Relaxed crystal structures

DyMg2 (P63/mmc), relaxed in PBE:
{"group": "P6_3/mmc", "cell": {"a": 6.054, "c": 9.789}, "sites": [["Dy", "4f", "1/3", "2/3", 0.0648], ["Mg", "2a", 0, 0, 0], ["Mg", "6h", 0.8289, 0.6578, 0.25]]}

DyMg3 (Fm-3m), relaxed in PBE:
{"group": "Fm-3m", "cell": {"a": 7.316}, "sites": [["Dy", "4a", 0, 0, 0], ["Mg", "4b", 0.5, 0.5, 0.5], ["Mg", "8c", 0.25, 0.25, 0.25]]}

DyMg (Pm-3m), relaxed in PBE:
{"group": "Pm-3m", "cell": {"a": 3.786}, "sites": [["Dy", "1a", 0, 0, 0], ["Mg", "1b", 0.5, 0.5, 0.5]]}

DyMg7 (Cmcm), relaxed in PBE:
{"group": "Cmcm", "cell": {"a": 6.606, "b": 22.519, "c": 5.168}, "sites": [["Dy", "4c", 0, 0.211, 0.25], ["Mg", "4c", 0, 0.4607, 0.25], ["Mg", "4c", 0, 0.7012, 0.25], ["Mg", "4c", 0, 0.9558, 0.25], ["Mg", "8g", 0.2468, 0.3375, 0.25], ["Mg", "8g", 0.2483, 0.0798, 0.25]]}

DyMg7 (Im-3m), relaxed in PBE:
{"group": "Im-3m", "cell": {"a": 7.301}, "sites": [["Dy", "2a", 0, 0, 0], ["Mg", "6b", 0, 0.5, 0.5], ["Mg", "8c", 0.25, 0.25, 0.25]]}

DyMg7 (R-3m), no spin, relaxed in PBE:
{"group": "R-3m", "cell": {"a": 5.07, "c": 25.845}, "sites": [["Dy", "3a", 0, 0, 0], ["Mg", "6c", 0, 0, 0.1257], ["Mg", "6c", 0, 0, 0.2554], ["Mg", "6c", 0, 0, 0.3819], ["Mg", "3b", 0, 0, 0.5]]}

DyMg7 (R-3m), relaxed in PBE:
{"group": "R-3m", "cell": {"a": 5.07, "c": 25.846}, "sites": [["Dy", "3a", 0, 0, 0], ["Mg", "6c", 0, 0, 0.1257], ["Mg", "6c", 0, 0, 0.2554], ["Mg", "6c", 0, 0, 0.3819], ["Mg", "3b", 0, 0, 0.5]]}

DyMg7 (Pmmn), relaxed in PBE:
{"group": "Pmmn", "origin": 2, "cell": {"a": 6.835, "b": 5.135, "c": 10.919}, "sites": [["Dy", "2a", 0.25, 0.25, 0.0999], ["Mg", "2b", 0.25, 0.75, 0.907], ["Mg", "4f", -0.0144, 0.25, 0.349], ["Mg", "2a", 0.25, 0.25, 0.5782], ["Mg", "2b", 0.25, 0.75, 0.3914], ["Mg", "4f", 0.0187, 0.25, 0.8358]]}

DyMg3 (Pm-3m), relaxed in PBE:
{"group": "Pm-3m", "cell": {"a": 4.666}, "sites": [["Dy", "1a", 0, 0, 0], ["Mg", "3c", 0, 0.5, 0.5]]}

DyMg7 (Fm-3m), no spin, relaxed in PBE:
{"group": "Fm-3m", "cell": {"a": 9.261}, "sites": [["Dy", "4a", 0, 0, 0], ["Mg", "4b", 0.5, 0.5, 0.5], ["Mg", "24d", 0, 0.25, 0.25]]}

DyMg7 (P4/mmm), no spin, relaxed in PBE:
{"group": "P4/mmm", "cell": {"a": 4.893, "c": 7.998}, "sites": [["Dy", "1a", 0, 0, 0], ["Mg", "1c", 0.5, 0.5, 0], ["Mg", "4i", 0, 0.5, 0.2624], ["Mg", "1b", 0, 0, 0.5], ["Mg", "1d", 0.5, 0.5, 0.5]]}

DyMg8 (I4/mmm), relaxed in PBE:
{"group": "I4/mmm", "cell": {"a": 9.538, "c": 4.736}, "sites": [["Dy", "2a", 0, 0, 0], ["Mg", "8h", 0.3293, 0.3293, 0], ["Mg", "8i", 0.3375, 0, 0]]}

Dy3Mg13 (Im-3m), relaxed in PBE:
{"group": "Im-3m", "cell": {"a": 9.267}, "sites": [["Dy", "6b", 0, 0.5, 0.5], ["Mg", "2a", 0, 0, 0], ["Mg", "24h", 0, 0.2503, 0.2503]]}

DyMg3 (P63/mmc), relaxed in PBE:
{"group": "P6_3/mmc", "cell": {"a": 6.685, "c": 5.177}, "sites": [["Dy", "2c", "1/3", "2/3", 0.25], ["Mg", "6h", 0.8369, 0.6738, 0.25]]}

DyMg5 (P21/m), relaxed in PBE:
{"group": "P2_1/m", "cell": {"a": 6.663, "b": 5.179, "c": 8.674, "beta": 101.91}, "sites": [["Dy", "2e", 0.2789, 0.25, 0.1079], ["Mg", "2e", 0.7824, 0.25, 0.1265], ["Mg", "2e", 0.1085, 0.25, 0.4426], ["Mg", "2e", 0.6129, 0.25, 0.4588], ["Mg", "2e", 0.9453, 0.25, 0.7716], ["Mg", "2e", 0.436, 0.25, 0.772]]}

DyMg4 (P21/m), no spin, relaxed in PBE:
{"group": "P2_1/m", "cell": {"a": 7.24, "b": 5.161, "c": 13.146, "beta": 97.43}, "sites": [["Dy", "2e", 0.2246, 0.25, 0.8951], ["Dy", "2e", 0.3269, 0.25, 0.2913], ["Mg", "2e", 0.7234, 0.25, 0.8948], ["Mg", "2e", 0.817, 0.25, 0.2873], ["Mg", "2e", 0.0247, 0.25, 0.0945], ["Mg", "2e", 0.5224, 0.25, 0.091], ["Mg", "2e", 0.1143, 0.25, 0.4878], ["Mg", "2e", 0.6297, 0.25, 0.5021], ["Mg", "2e", 0.9343, 0.25, 0.6893], ["Mg", "2e", 0.4058, 0.25, 0.6839]]}

DyMg8 (P-3m1), relaxed in PBE:
{"group": "P-3m1", "cell": {"a": 5.094, "c": 9.626}, "sites": [["Dy", "1a", 0, 0, 0], ["Mg", "2d", "1/3", "2/3", 0.1457], ["Mg", "2d", "1/3", "2/3", 0.8051], ["Mg", "2c", 0, 0, 0.3372], ["Mg", "2d", "1/3", "2/3", 0.4694]]}
